Relaxed point defects in Sr5Ag2Bi5 (C2/m)

Each is one defect in a periodic cell, named by the atoms that it adds and removes. Nearby atoms may have rearranged, and its site needn't be the most stable one. Unless it was free, the lattice is the bulk crystal's, which may come from another functional.

One Bi vacancy (Ag8Bi19Sr20), relaxed in r2SCAN+rVV10:
47
Lattice="0 -9.539 0 8.2848 0 -9.6044 25.5055 0 -9.6393" pbc="T T T"
Bi 31.591 -2.385 -18.168
Bi 31.413 -7.154 -17.775
Bi 26.885 -2.385 -16.175
Bi 27.077 -7.154 -16.01
Sr 23.661 -7.154 -15.305
Sr 23.637 -2.385 -15.251
Sr 27.087 -4.665 -13.543
Sr 27.087 -0.105 -13.543
Bi 23.802 -4.766 -12.754
Bi 23.802 -0.004 -12.754
Ag 25.237 -7.154 -12.164
Ag 16.487 -9.458 -12.015
Ag 16.487 -4.85 -12.015
Ag 25.015 -2.385 -11.693
Sr 21.655 -2.385 -11.476
Sr 21.746 -7.154 -11.376
Sr 13.101 -4.71 -11.279
Sr 13.101 -0.059 -11.279
Bi 19.176 -4.77 -11.031
Bi 19.176 0 -11.031
Sr 16.895 -7.154 -9.622
Sr 16.895 -2.385 -9.622
Bi 14.614 -4.77 -8.213
Bi 14.614 0 -8.213
Sr 20.689 -4.71 -7.965
Sr 20.689 -0.059 -7.965
Sr 12.044 -7.154 -7.867
Sr 12.135 -2.385 -7.768
Ag 8.775 -2.385 -7.551
Ag 17.303 -9.458 -7.228
Ag 17.303 -4.85 -7.228
Ag 8.554 -7.154 -7.08
Bi 9.989 -4.766 -6.489
Bi 9.989 -0.004 -6.489
Sr 6.703 -4.665 -5.7
Sr 6.703 -0.105 -5.7
Bi 12.753 -9.518 -4.82
Bi 12.753 -4.79 -4.82
Bi 4.142 -2.385 -4.802
Sr 10.153 -2.385 -3.992
Sr 10.13 -7.154 -3.939
Bi 6.713 -7.154 -3.234
Bi 6.905 -2.385 -3.069
Bi 2.377 -7.154 -1.469
Bi 2.199 -2.385 -1.076
Sr 0 -9.382 0
Sr 0 -4.926 0

One Ag vacancy (Ag7Bi20Sr20), relaxed in r2SCAN+rVV10:
47
Lattice="0 -9.539 0 8.2848 0 -9.6044 25.5055 0 -9.6393" pbc="T T T"
Bi 31.521 -7.151 -17.886
Bi 31.521 -2.388 -17.886
Sr 29.025 -4.769 -17.415
Bi 26.89 -7.172 -16.183
Bi 26.89 -2.367 -16.183
Sr 23.599 -7.038 -15.325
Sr 23.599 -2.501 -15.325
Bi 20.917 0 -14.009
Sr 27.1 -4.769 -13.659
Sr 27.134 0 -13.611
Bi 23.832 0 -12.789
Bi 23.819 -4.769 -12.741
Ag 25.156 -7.158 -12.005
Ag 25.156 -2.381 -12.005
Ag 16.38 -4.769 -11.874
Sr 21.712 -7.057 -11.35
Sr 21.712 -2.482 -11.35
Sr 13.125 0 -11.325
Bi 19.307 0 -11.187
Bi 19.046 -4.769 -10.721
Sr 16.812 -7.274 -9.679
Sr 16.812 -2.265 -9.679
Sr 8.295 -4.769 -9.597
Sr 8.304 0 -9.598
Bi 14.662 -4.769 -8.517
Bi 14.465 0 -8.077
Sr 12.077 -7.067 -7.895
Sr 12.077 -2.472 -7.895
Sr 20.722 0 -7.935
Ag 17.374 -4.769 -7.579
Ag 8.648 -7.186 -7.196
Ag 8.648 -2.353 -7.196
Ag 17.167 0 -7.184
Bi 9.979 -4.769 -6.521
Bi 10.087 0 -6.486
Sr 6.736 0 -5.655
Sr 6.706 -4.769 -5.584
Bi 4.197 -7.16 -4.777
Bi 12.733 -4.769 -4.83
Bi 4.197 -2.379 -4.777
Sr 10.155 -7.026 -3.921
Sr 10.155 -2.513 -3.921
Bi 6.926 -7.263 -3.117
Bi 6.926 -2.276 -3.117
Sr 4.8 -4.769 -1.879
Bi 2.298 -7.15 -1.376
Bi 2.298 -2.389 -1.376

One Sr vacancy (Ag8Bi20Sr19), relaxed in r2SCAN+rVV10:
47
Lattice="0 -9.539 0 8.2848 0 -9.6044 25.5055 0 -9.6393" pbc="T T T"
Bi 31.533 -7.161 -18.008
Bi 31.407 -2.372 -17.717
Sr 29.013 -4.807 -17.431
Bi 26.879 -7.167 -16.171
Bi 26.946 -2.38 -16.066
Sr 23.611 -6.973 -15.285
Sr 23.618 -2.582 -15.335
Bi 29.698 -7.127 -14.532
Bi 21.043 -4.753 -14.388
Sr 27.094 -4.915 -13.608
Sr 27.29 -9.338 -13.45
Bi 23.803 -0.018 -12.787
Bi 23.792 -4.729 -12.696
Ag 25.326 -2.362 -12.251
Ag 16.626 -0.026 -12.109
Ag 16.547 -4.815 -12.004
Ag 25.057 -7.151 -11.929
Sr 21.687 -7.093 -11.415
Sr 21.749 -2.421 -11.329
Bi 19.298 -0.006 -11.152
Bi 19.129 -4.765 -10.778
Sr 16.91 -7.228 -9.652
Sr 25.446 -4.693 -9.661
Sr 25.454 -0.049 -9.676
Sr 16.919 -2.328 -9.626
Bi 14.679 -4.782 -8.467
Sr 12.112 -2.439 -8.064
Sr 12.099 -7.109 -7.973
Bi 14.474 -0.001 -7.955
Sr 20.65 -9.503 -7.915
Ag 17.366 -4.747 -7.468
Ag 8.693 -7.16 -7.377
Ag 8.592 -2.382 -7.168
Ag 17.155 -0.035 -7.008
Bi 10.035 -4.755 -6.61
Bi 10.026 -0.021 -6.576
Sr 6.681 -9.505 -5.614
Sr 6.748 -4.835 -5.627
Bi 12.917 -0.022 -5.121
Bi 4.094 -2.385 -4.416
Sr 10.215 -7.096 -4.037
Sr 10.236 -2.469 -3.985
Bi 6.913 -7.225 -3.102
Bi 6.931 -2.393 -3.079
Sr 4.831 -4.945 -1.837
Bi 2.47 -2.369 -1.616
Bi 2.156 -7.112 -1.235

One interstitial H atom (Ag6Bi15HSr15), relaxed in r2SCAN+rVV10 with the lattice free:
37
Lattice="-8.6109 7.1238 0.0497 -0.2896 -7.1238 -9.6651 -17.8011 -14.2475 -19.2307" pbc="T T T"
Ag -17.739 -19.012 -26.525
Sr -19.673 -16.64 -24.908
Bi -19.458 -14.274 -22.327
Ag -18.135 -11.88 -21.549
Sr -12.93 -14.274 -20.982
Sr -21.516 -11.768 -21.002
Bi -15.504 -11.896 -20.492
Bi -24.115 -9.527 -20.442
Sr -17.762 -9.413 -19.261
Bi -20.197 -7.15 -17.732
Sr -14.023 -11.878 -17.447
Ag -17.427 -7.15 -17
Bi -7.487 -11.915 -16.133
Bi -16.098 -9.508 -16.083
Sr -10.844 -7.15 -15.399
Sr -19.383 -4.783 -15.242
Bi -13.314 -9.495 -14.474
Bi -13.314 -4.805 -14.474
Sr -7.257 -9.686 -13.621
Sr -15.868 -7.15 -13.536
Bi -10.552 -4.815 -12.76
Bi -19.163 -2.361 -12.71
Ag -9.037 -7.15 -12.319
Bi -6.357 -7.15 -11.358
Sr -12.615 -2.532 -11.386
Sr -8.861 -4.887 -9.646
Sr -8.874 -0.026 -9.588
H -16.239 -0.026 -9.033
Bi -2.548 -4.745 -8.399
Bi -11.159 -2.431 -8.349
Sr -13.818 -0.026 -7.977
Sr -5.122 -2.422 -7.832
Ag -8.548 -2.412 -7.244
Bi -7.207 -0.026 -6.408
Bi -4.499 -0.026 -4.564
Sr -6.968 2.51 -3.956
Ag -8.945 4.704 -2.268
